Relaxed structures from a DFT study of Mg in place of Ti paired with a vacancy of O at the 180° domain wall on (100) in tetragonal BaTiO3

They can include metastable forms and reference structures, such as a clean host or a free molecule. Learned potentials proposed many of the starting structures, and made any amorphous part.

The defect with the wall at one place (Ba36MgO107Ti35), relaxed in r2SCAN+rVV10:
179
Lattice="8.3186 0 0 0 7.8106 0 -0.0004 0 35.1627" pbc="T T T"
Ba 4.142 0.019 0.003
Ba 8.305 0.019 0.001
O 2.065 1.972 0.002
O 6.224 1.971 0.002
Ba 4.142 3.925 0.003
Ba 8.305 3.925 0.001
O 2.064 5.877 0.002
O 6.224 5.877 0.002
O 2.114 0.02 1.952
O 6.274 0.019 1.955
O 0.101 1.972 1.959
Ti 1.932 1.972 1.957
O 4.263 1.972 1.96
Ti 6.093 1.972 1.957
O 2.114 3.923 1.952
O 6.274 3.924 1.955
O 0.1 5.877 1.96
Ti 1.932 5.878 1.96
O 4.264 5.877 1.96
Ti 6.094 5.877 1.955
Ba 4.085 0.018 3.908
Ba 8.249 0.019 3.909
O 2.112 1.972 3.908
O 6.272 1.972 3.912
Ba 4.085 3.925 3.908
Ba 8.249 3.925 3.909
O 2.112 5.877 3.906
O 6.272 5.877 3.912
O 2.107 0.021 5.857
O 6.269 0.019 5.865
O 0.101 1.972 5.863
Ti 1.926 1.972 5.86
O 4.264 1.972 5.861
Ti 6.088 1.971 5.859
O 2.107 3.924 5.857
O 6.269 3.925 5.865
O 0.099 5.877 5.862
Ti 1.926 5.877 5.871
O 4.266 5.877 5.861
Ti 6.09 5.877 5.855
Ba 4.083 0.018 7.811
Ba 8.249 0.018 7.814
O 2.115 1.972 7.809
O 6.27 1.971 7.821
Ba 4.083 3.926 7.811
Ba 8.249 3.926 7.814
O 2.113 5.878 7.803
O 6.273 5.877 7.821
O 2.108 0.023 9.755
O 6.268 0.017 9.776
O 0.101 1.972 9.763
Ti 1.928 1.972 9.76
O 4.263 1.972 9.771
Ti 6.087 1.973 9.762
O 2.108 3.922 9.755
O 6.268 3.924 9.776
O 0.095 5.877 9.771
Ti 1.927 5.877 9.787
O 4.268 5.877 9.761
Ti 6.091 5.878 9.754
Ba 4.085 0.01 11.718
Ba 8.249 0.019 11.713
O 2.111 1.973 11.709
O 6.273 1.97 11.73
Ba 4.085 3.935 11.719
Ba 8.249 3.924 11.713
O 2.126 5.878 11.691
O 6.256 5.875 11.742
O 2.106 0.024 13.644
O 2.106 3.921 13.644
O 0.072 5.877 13.642
O 6.269 0.018 13.693
O 0.097 1.972 13.681
Ti 1.935 1.972 13.655
O 4.255 1.972 13.673
Ti 6.09 1.975 13.668
O 6.268 3.92 13.693
Ti 1.906 5.877 13.715
O 4.288 5.877 13.727
Ti 6.115 5.881 13.668
Ba 4.057 0.05 15.614
Ba 8.28 0.044 15.601
O 2.105 1.973 15.601
O 6.275 1.969 15.627
Ba 4.057 3.897 15.614
Ba 8.28 3.901 15.601
O 2.015 5.877 15.57
O 6.383 5.875 15.688
O 2.02 0.065 17.581
O 0.035 1.971 17.58
Ti 1.879 1.972 17.579
O 4.314 1.971 17.58
Ti 6.143 1.972 17.579
O 2.019 3.879 17.581
O 6.346 3.96 17.58
Mg 2.254 5.877 17.58
O 4.233 5.877 17.58
Ti 5.999 5.877 17.58
O 6.346 7.791 17.58
Ba 4.059 0.049 19.546
O 6.274 1.97 19.533
Ba 4.059 3.896 19.546
O 6.383 5.875 19.471
Ba 8.28 0.044 19.559
O 2.103 1.972 19.56
Ba 8.28 3.9 19.559
O 2.012 5.877 19.59
Ti 1.909 5.877 21.443
O 4.29 5.877 21.431
O 2.112 0.023 21.52
O 6.275 0.02 21.472
O 0.096 1.972 21.479
Ti 1.939 1.972 21.505
O 4.255 1.972 21.484
Ti 6.097 1.973 21.493
O 2.113 3.921 21.52
O 6.274 3.922 21.472
O 0.07 5.877 21.516
Ti 6.123 5.878 21.493
Ba 4.144 0.011 23.44
O 6.224 1.971 23.434
Ba 4.144 3.934 23.439
O 6.214 5.876 23.422
Ba 8.308 0.018 23.456
O 2.059 1.972 23.455
Ba 8.308 3.926 23.456
O 2.071 5.877 23.473
O 2.018 0.022 25.408
O 6.171 0.017 25.387
Ti 2.202 1.972 25.406
O 4.033 1.972 25.398
Ti 6.351 1.973 25.405
O 8.18 1.972 25.406
O 2.018 3.921 25.408
O 6.171 3.925 25.387
Ti 2.202 5.878 25.379
O 4.038 5.877 25.406
Ti 6.347 5.878 25.412
O 8.177 5.877 25.4
O 6.173 1.971 27.348
O 6.178 5.877 27.346
Ba 0.045 0.018 27.354
Ba 4.197 0.018 27.353
O 2.02 1.971 27.357
Ba 0.045 3.926 27.354
Ba 4.197 3.926 27.353
O 2.015 5.877 27.365
O 2.021 0.02 29.31
O 6.179 0.018 29.302
Ti 2.203 1.972 29.308
O 4.028 1.972 29.307
Ti 6.359 1.972 29.308
O 8.183 1.972 29.304
O 2.021 3.923 29.31
O 6.179 3.924 29.302
Ti 2.202 5.878 29.296
O 4.03 5.877 29.305
Ti 6.358 5.878 29.312
O 8.182 5.877 29.307
Ba 0.044 0.019 31.259
Ba 4.199 0.018 31.258
O 2.017 1.972 31.26
O 6.176 1.971 31.256
Ba 0.044 3.925 31.259
Ba 4.199 3.925 31.258
O 2.017 5.877 31.262
O 6.176 5.877 31.256
O 2.015 0.02 33.215
O 6.173 0.019 33.213
Ti 2.197 1.972 33.21
O 4.028 1.972 33.208
Ti 6.354 1.972 33.21
O 8.184 1.972 33.208
O 2.015 3.924 33.215
O 6.173 3.924 33.213
Ti 2.197 5.877 33.207
O 4.029 5.877 33.208
Ti 6.353 5.878 33.211
O 8.183 5.877 33.208
